Relaxed surfaces of WB (Cmcm)

Miller indices refer to the conventional cell with roughly a = 3.2 Å, b = 8.5 Å, c = 3.1 Å. A slab's termination, or an adsorbate's site, needn't be the most stable one. Unless it was free, the lattice is the bulk crystal's, which may come from another functional.

A (111) slab (8 B and 8 W atoms), relaxed in r2SCAN:
16
Lattice="4.4249 0 0 -1.1292 4.3701 0 0 0 21.9676" pbc="T T F"
B 2.836 4.225 7.391
B 1.781 2.814 7.617
W 1.751 0.435 7.72
W -0.458 2.196 8.017
B 0.631 3.617 9.558
W 2.83 4.279 9.749
W 1.775 1.633 10.117
B -0.443 2.312 10.258
B 2.885 3.069 11.71
W 0.668 3.749 11.851
W 4.037 1.102 12.219
B 1.811 1.765 12.41
W 2.9 3.185 13.951
W 1.82 0.577 14.248
B 0.661 2.568 14.351
B 4.031 1.156 14.576

A (111) slab with H2O added as an adsorbate (24 B, 2 H, 1 O and 24 W atoms), relaxed in r2SCAN with the first 24 atoms held:
51
Lattice="-5.554 4.3701 0 -7.7205 -4.3701 0 0 0 21.9676" pbc="T T F"
B -9.31 -0.145 6.141
B -4.885 -0.145 6.141
B -0.46 -0.145 6.141
B -10.364 -1.557 6.367
B -5.939 -1.557 6.367
B -7.068 2.814 6.367
W -11.523 0.435 6.47
W -7.098 0.435 6.47
W -2.674 0.435 6.47
W -8.178 -2.174 6.767
W -9.307 2.196 6.767
W -4.882 2.196 6.767
B -11.514 -0.753 8.308
B -7.09 -0.753 8.308
B -2.665 -0.753 8.308
W -9.315 -0.091 8.499
W -4.89 -0.091 8.499
W -0.466 -0.091 8.499
W -5.946 -2.737 8.867
W -7.075 1.633 8.867
W -2.65 1.633 8.867
B -8.164 -2.058 9.008
B -3.739 -2.058 9.008
B -4.868 2.312 9.008
B -9.259 -1.305 10.454
B -4.839 -1.3 10.467
B -5.967 3.065 10.452
W -11.481 -0.625 10.6
W -7.052 -0.622 10.599
W -2.626 -0.617 10.599
W -8.089 -3.271 10.978
W -9.264 1.099 10.978
W -4.813 1.098 10.965
B -7.04 1.748 11.146
B -5.915 -2.602 11.166
B -2.617 1.767 11.167
W -9.23 -1.19 12.681
W -4.813 -1.184 12.711
W -5.98 3.17 12.68
W -7.035 0.587 12.999
W -2.602 0.552 12.998
B -3.765 2.54 12.967
B -7.061 -1.802 13.092
W -11.456 0.582 13.051
B -8.195 2.573 13.177
B -8.128 -3.206 13.325
B -4.819 1.147 13.323
B -9.227 1.156 13.33
O -11.476 0.315 15.335
H -12.172 -0.329 15.522
H -10.641 -0.115 15.557

A (111) slab with NH3 added as an adsorbate (24 B, 3 H, 1 N and 24 W atoms), relaxed in r2SCAN with the first 24 atoms held:
52
Lattice="-5.554 4.3701 0 -7.7205 -4.3701 0 0 0 21.9676" pbc="T T F"
B -9.31 -0.145 6.141
B -4.885 -0.145 6.141
B -0.46 -0.145 6.141
B -10.364 -1.557 6.367
B -5.939 -1.557 6.367
B -7.068 2.814 6.367
W -11.523 0.435 6.47
W -7.098 0.435 6.47
W -2.674 0.435 6.47
W -8.178 -2.174 6.767
W -9.307 2.196 6.767
W -4.882 2.196 6.767
B -11.514 -0.753 8.308
B -7.09 -0.753 8.308
B -2.665 -0.753 8.308
W -9.315 -0.091 8.499
W -4.89 -0.091 8.499
W -0.466 -0.091 8.499
W -5.946 -2.737 8.867
W -7.075 1.633 8.867
W -2.65 1.633 8.867
B -8.164 -2.058 9.008
B -3.739 -2.058 9.008
B -4.868 2.312 9.008
B -9.263 -1.305 10.454
B -4.834 -1.306 10.455
B -5.969 3.07 10.47
W -11.476 -0.617 10.597
W -7.056 -0.626 10.595
W -2.627 -0.623 10.598
W -8.109 -3.273 10.965
W -9.215 1.098 10.98
W -4.843 1.1 10.982
B -2.615 1.746 11.144
B -5.912 -2.604 11.164
B -7.045 1.769 11.172
W -9.277 -1.199 12.681
W -4.808 -1.19 12.681
W -5.939 3.191 12.711
B -7.063 -1.822 12.995
W -11.453 0.554 12.999
W -2.611 0.59 12.999
W -7.031 0.575 13.068
B -8.188 2.569 13.08
B -3.769 2.576 13.194
B -8.115 -3.222 13.325
B -9.262 1.169 13.321
B -4.8 1.158 13.333
N -7.072 0.371 15.34
H -6.314 -0.218 15.661
H -7.95 -0.025 15.655
H -6.963 1.288 15.757
